Relaxed point defects in ThNiN2 (I4/mcm)

Each is one defect in a periodic cell, named by the atoms that it adds and removes. Nearby atoms may have rearranged, and its site needn't be the most stable one. Unless it was free, the lattice is the bulk crystal's, which may come from another functional.

One N vacancy (N31Ni16Th16), relaxed in r2SCAN:
63
Lattice="5.4491 5.4491 -6.8974 5.4491 5.4491 6.8974 5.4491 -5.4491 6.8974" pbc="T T T"
N 4.232 3.944 -3.456
Ni 5.457 5.443 -3.452
Ni 8.167 2.732 -3.445
N 6.958 4.234 -3.449
Th 5.452 2.715 -1.715
Th 8.17 5.454 -1.714
Ni 0.015 0.004 0
N 6.87 1.309 0
N 4.163 1.418 0
N 9.555 1.381 0
Ni 2.763 2.698 0
Ni 8.178 2.74 0
N 6.727 4.01 0
N 9.636 4.05 0
Ni 10.871 5.487 0
N 6.893 6.707 0
N 9.592 6.888 0
Ni 8.17 8.165 0
Th 2.73 -0.004 1.714
Th 8.166 -0.008 1.684
Th 5.452 2.715 1.715
Th 10.855 2.681 1.743
Th 8.17 5.454 1.714
Th 10.888 8.177 1.715
N 4.213 -1.489 3.41
N 3.942 1.218 3.449
N 9.421 1.247 3.38
N 6.669 1.508 3.441
Ni 8.167 2.732 3.445
N 6.958 4.234 3.449
N 12.395 4.221 3.427
Ni 10.899 5.446 3.434
N 9.392 6.667 3.449
Ni 8.17 -2.724 3.464
N 6.946 -1.228 3.471
Ni 5.45 -0.003 3.464
N 12.134 1.489 3.487
N 4.232 3.944 3.456
N 9.662 3.96 3.487
Ni 5.457 5.443 3.452
N 12.118 6.957 3.456
Th 8.211 0.038 5.129
Th 5.405 -2.768 5.155
Th 5.439 2.727 5.182
Th 10.908 2.734 5.193
Th 8.179 5.445 5.183
Th 13.615 5.441 5.213
N 6.775 -3.987 6.897
N 9.32 -1.23 6.897
Ni 10.87 -0.009 6.897
N 6.944 1.147 6.897
N 9.653 1.479 6.897
Ni 8.165 2.696 6.897
N 6.735 4.003 6.897
N 12.194 4.02 6.897
N 14.932 4.146 6.897
N 9.432 4.168 6.897
Ni 10.889 5.445 6.897
Th 10.908 2.734 8.602
Th 8.211 0.038 8.666
Ni 8.17 -2.724 10.331
N 12.134 1.489 10.307
N 9.421 1.247 10.414
